Relaxed structures: P-3m1 Cs2PtC2(11-20) on C2/c BiVO4(010)

1 cell of Cs2PtC2(11-20) on 2 of BiVO4(010), with [0001] along [101]; the film is strained by +4.7% and −1.6% in the plane and −3.5% along its normal. The learned potential PET-MAD placed the film on the substrate, for up to three pairs of terminations. DFT then relaxed up to 6 Å on each side of the interface, with the rest of the substrate held and the rest of the film rigid, and the same atoms of each slab alone.

The interface (16 Bi, 16 C, 16 Cs, 64 O, 8 Pt and 16 V atoms), relaxed in r2SCAN+rVV10:
136
Lattice="0.0016 5.1177 0 -10.2208 0 0 0 0 57.6" pbc="T T F"
O -8.204 1.145 6.933
O -3.094 1.145 6.933
O -9.704 3.979 6.938
O -4.593 3.979 6.938
V -8.945 0.001 7.875
V -3.835 0.001 7.875
Bi -6.38 2.563 7.909
Bi -1.269 2.563 7.909
O -5.145 0.831 8.781
O -0.035 0.831 8.781
O -7.614 4.291 8.762
O -2.504 4.291 8.762
O -7.636 1.801 9.721
O -2.525 1.801 9.721
O -5.131 3.321 9.714
O -0.02 3.321 9.714
V -8.942 2.558 10.616
V -3.831 2.558 10.616
Bi -6.384 5.117 10.618
Bi -1.274 5.117 10.618
O -9.627 1.327 11.562
O -4.517 1.327 11.562
O -8.261 3.794 11.556
O -3.151 3.794 11.556
O -7.1 1.288 12.664
O -1.99 1.288 12.664
O -5.674 3.829 12.664
O -0.564 3.829 12.664
Bi -8.943 0 13.581
Bi -3.833 0 13.581
V -6.387 2.559 13.586
V -1.277 2.559 13.586
O -5.11 1.835 14.502
O 0 1.835 14.502
O -7.664 3.282 14.502
O -2.554 3.282 14.502
O -7.665 0.724 15.541
O -2.555 0.724 15.541
O -5.109 4.394 15.541
O 0.001 4.394 15.541
V -6.388 0 16.457
V -1.278 0 16.457
Bi -8.942 2.559 16.462
Bi -3.832 2.559 16.462
O -5.675 1.271 17.378
O -0.565 1.271 17.378
O -7.099 3.847 17.378
O -1.989 3.847 17.378
O -8.23 1.271 18.446
O -3.12 1.271 18.446
O -9.655 3.847 18.446
O -4.544 3.847 18.446
V -8.943 0 19.368
V -3.833 0 19.368
Bi -6.387 2.559 19.363
Bi -1.277 2.559 19.363
O -5.11 0.724 20.284
O 0.001 0.724 20.284
O -7.665 4.394 20.284
O -2.554 4.394 20.284
O -7.665 1.835 21.323
O -2.555 1.835 21.323
O -5.109 3.282 21.323
O 0.001 3.282 21.323
Bi -6.388 0 22.244
Bi -1.278 0 22.244
V -8.942 2.559 22.239
V -3.832 2.559 22.239
O -9.655 1.288 23.161
O -4.545 1.288 23.161
O -8.229 3.83 23.161
O -3.119 3.83 23.161
O -7.091 1.294 24.206
O -0.566 3.751 24.176
O -2.012 1.265 24.295
O -5.699 3.832 24.28
Bi -8.897 5.087 25.107
Bi -3.789 0.098 25.234
V -6.373 2.538 25.153
V -1.295 2.582 25.172
O -2.527 3.342 26.019
O -10.191 1.762 26.09
O -5.136 1.834 26.079
O -7.669 3.27 26.103
O 0 4.251 26.9
O -7.788 0.712 27.061
O -2.541 0.803 27.072
O -5.106 4.384 27.619
Bi -9.021 2.5 27.744
V -1.231 5.116 27.846
V -6.505 0.179 28.186
Bi -3.952 2.706 28.499
O -5.973 1.655 28.828
O -1.875 3.934 28.837
O -0.364 1.082 28.851
O -7.306 4.498 29.392
Pt -3.93 3.003 31.216
C -3.916 1.066 31.297
Cs -7.289 1.942 31.293
Cs -0.588 4.58 31.313
C -3.931 4.929 31.277
Cs -5.706 4.652 34.047
C -9.068 1.224 34.11
Cs -2.18 1.726 34.096
Pt -9.059 3.153 34.122
C -9.043 5.081 34.114
C -3.851 0.001 36.817
C -4.038 1.246 36.815
Cs -7.357 1.755 36.816
Pt -3.939 3.184 36.817
Cs -0.533 4.595 36.816
C -8.961 0.001 39.537
C -9.148 1.246 39.536
Cs -2.247 1.755 39.537
Pt -9.05 3.184 39.537
Cs -5.643 4.595 39.537
C -3.851 0.001 42.258
C -4.038 1.246 42.257
Cs -7.357 1.755 42.258
Pt -3.939 3.184 42.258
Cs -0.533 4.595 42.258
C -8.961 0.001 44.979
C -9.148 1.246 44.977
Cs -2.247 1.755 44.978
Pt -9.05 3.184 44.979
Cs -5.643 4.595 44.978
Cs -7.243 1.776 47.563
Cs -0.627 4.58 47.568
C -3.953 0.021 48.006
C -3.927 1.282 48.005
Pt -3.938 3.212 48.039
C -9.033 1.222 50.11
Pt -9.04 3.153 50.117
C -9.062 5.079 50.113
Cs -1.851 1.388 50.654
Cs -6.039 4.976 50.671

The strained slab of P-3m1 Cs2PtC2(11-20) alone (16 C, 16 Cs and 8 Pt atoms), relaxed in r2SCAN+rVV10:
40
Lattice="0.0016 5.1177 0 -10.2208 0 0 0 0 33.6" pbc="T T F"
Cs -6.97 1.475 7.134
Cs -0.903 4.749 7.132
C -3.911 1.19 7.475
Pt -3.936 3.118 7.49
C -3.959 5.047 7.474
C -9.041 1.224 9.786
Pt -9.042 3.15 9.768
C -9.041 5.077 9.785
Cs -2.177 1.727 10.087
Cs -5.677 4.522 10.093
C -4.014 1.206 12.727
Cs -7.334 1.714 12.729
Pt -3.916 3.143 12.729
Cs -0.509 4.554 12.729
C -3.826 5.078 12.729
C -9.125 1.206 15.448
Cs -2.224 1.714 15.45
Pt -9.026 3.143 15.45
Cs -5.62 4.554 15.45
C -8.936 5.078 15.45
C -4.014 1.206 18.169
Cs -7.334 1.714 18.17
Pt -3.916 3.143 18.17
Cs -0.509 4.554 18.17
C -3.826 5.078 18.17
C -9.125 1.206 20.89
Cs -2.224 1.714 20.891
Pt -9.026 3.143 20.891
Cs -5.62 4.554 20.891
C -8.936 5.078 20.891
Cs -7.219 1.735 23.476
Cs -0.604 4.539 23.48
C -3.904 1.242 23.918
C -3.928 5.098 23.919
Pt -3.915 3.171 23.951
C -9.009 1.181 26.023
Pt -9.017 3.112 26.03
C -9.039 5.039 26.026
Cs -1.828 1.348 26.567
Cs -6.016 4.935 26.583

The interface (16 Bi, 16 C, 16 Cs, 64 O, 8 Pt and 16 V atoms), relaxed in r2SCAN+rVV10:
136
Lattice="0.0016 5.1177 0 -10.2208 0 0 0 0 57.6" pbc="T T F"
O -7.815 1.825 6.897
O -2.704 1.825 6.897
O -10.098 3.327 6.926
O -4.987 3.327 6.926
V -8.946 2.559 7.852
V -3.836 2.559 7.852
Bi -6.378 5.098 7.883
Bi -1.267 5.098 7.883
O -9.769 1.229 8.738
O -4.659 1.229 8.738
O -8.11 3.873 8.749
O -3 3.873 8.749
O -7.146 1.259 9.694
O -2.036 1.259 9.694
O -5.629 3.86 9.695
O -0.518 3.86 9.695
Bi -8.941 0.001 10.598
Bi -3.83 0.001 10.598
V -6.391 2.558 10.594
V -1.28 2.558 10.594
O -5.153 1.871 11.534
O -0.042 1.871 11.534
O -7.624 3.245 11.539
O -2.513 3.245 11.539
O -7.665 0.724 12.626
O -2.555 0.724 12.626
O -5.109 4.394 12.626
O 0.001 4.394 12.626
V -6.388 0 13.542
V -1.278 0 13.542
Bi -8.942 2.559 13.547
Bi -3.832 2.559 13.547
O -5.675 1.271 14.464
O -0.565 1.271 14.464
O -7.099 3.847 14.464
O -1.989 3.847 14.464
O -8.23 1.271 15.532
O -3.12 1.271 15.532
O -9.655 3.847 15.532
O -4.544 3.847 15.532
Bi -6.387 2.559 16.449
Bi -1.277 2.559 16.449
V -8.943 0 16.454
V -3.833 0 16.454
O -5.11 0.724 17.37
O 0.001 0.724 17.37
O -7.665 4.394 17.37
O -2.554 4.394 17.37
O -7.665 1.835 18.408
O -2.555 1.835 18.408
O -5.109 3.282 18.408
O 0.001 3.282 18.408
Bi -6.388 0 19.329
Bi -1.278 0 19.329
V -8.942 2.559 19.324
V -3.832 2.559 19.324
O -9.655 1.288 20.246
O -4.545 1.288 20.246
O -8.229 3.83 20.246
O -3.119 3.83 20.246
O -7.1 1.288 21.314
O -1.99 1.288 21.314
O -5.674 3.829 21.314
O -0.564 3.829 21.314
Bi -8.943 0 22.231
Bi -3.833 0 22.231
V -6.387 2.559 22.236
V -1.277 2.559 22.236
O -5.11 1.835 23.152
O 0 1.835 23.152
O -7.664 3.282 23.152
O -2.554 3.282 23.152
O -7.667 0.736 24.222
O -2.464 0.687 24.23
O -5.104 4.387 24.216
O -0.067 4.423 24.243
V -6.386 0.001 25.132
V -1.268 0.005 25.199
Bi -3.947 2.54 25.162
Bi -8.822 2.58 25.17
O -5.651 1.221 26.068
O -0.439 1.33 26.06
O -2.1 3.79 26.067
O -7.124 3.9 26.065
O -2.918 1.189 26.919
O -9.844 3.942 26.956
O -8.15 1.441 27.23
O -4.623 3.688 27.165
Bi -1.278 2.575 27.705
V -8.996 0.062 27.927
V -3.739 5.034 27.867
Bi -6.378 2.546 28.388
O -4.797 0.789 28.808
O -7.899 4.275 28.807
O -2.592 4.343 28.907
O -10.11 0.699 29.014
Cs -9.678 3.666 31.117
Cs -3.037 1.068 31.183
Pt -6.352 2.488 31.195
C -6.357 0.558 31.311
C -6.343 4.419 31.314
C -1.23 0.513 33.982
Cs -8.132 0.922 34.002
Pt -1.236 2.441 33.994
Cs -4.578 3.855 34.02
C -1.239 4.369 33.978
C -6.252 0.464 36.727
Cs -2.932 0.972 36.728
Pt -6.349 2.402 36.728
Cs -9.755 3.812 36.728
C -6.438 4.336 36.728
C -1.142 0.464 39.448
Cs -8.043 0.972 39.449
Pt -1.239 2.402 39.449
Cs -4.644 3.812 39.449
C -1.328 4.336 39.449
C -6.252 0.464 42.168
Cs -2.932 0.972 42.17
Pt -6.349 2.402 42.17
Cs -9.755 3.812 42.17
C -6.438 4.336 42.17
C -1.142 0.464 44.889
Cs -8.043 0.972 44.89
Pt -1.239 2.402 44.891
Cs -4.644 3.812 44.89
C -1.328 4.336 44.891
Cs -3.047 0.994 47.475
Cs -9.661 3.797 47.48
C -6.362 0.5 47.917
C -6.337 4.356 47.918
Pt -6.35 2.429 47.951
C -1.257 0.44 50.022
Pt -1.248 2.37 50.029
C -1.225 4.297 50.025
Cs -8.438 0.606 50.566
Cs -4.248 4.194 50.583
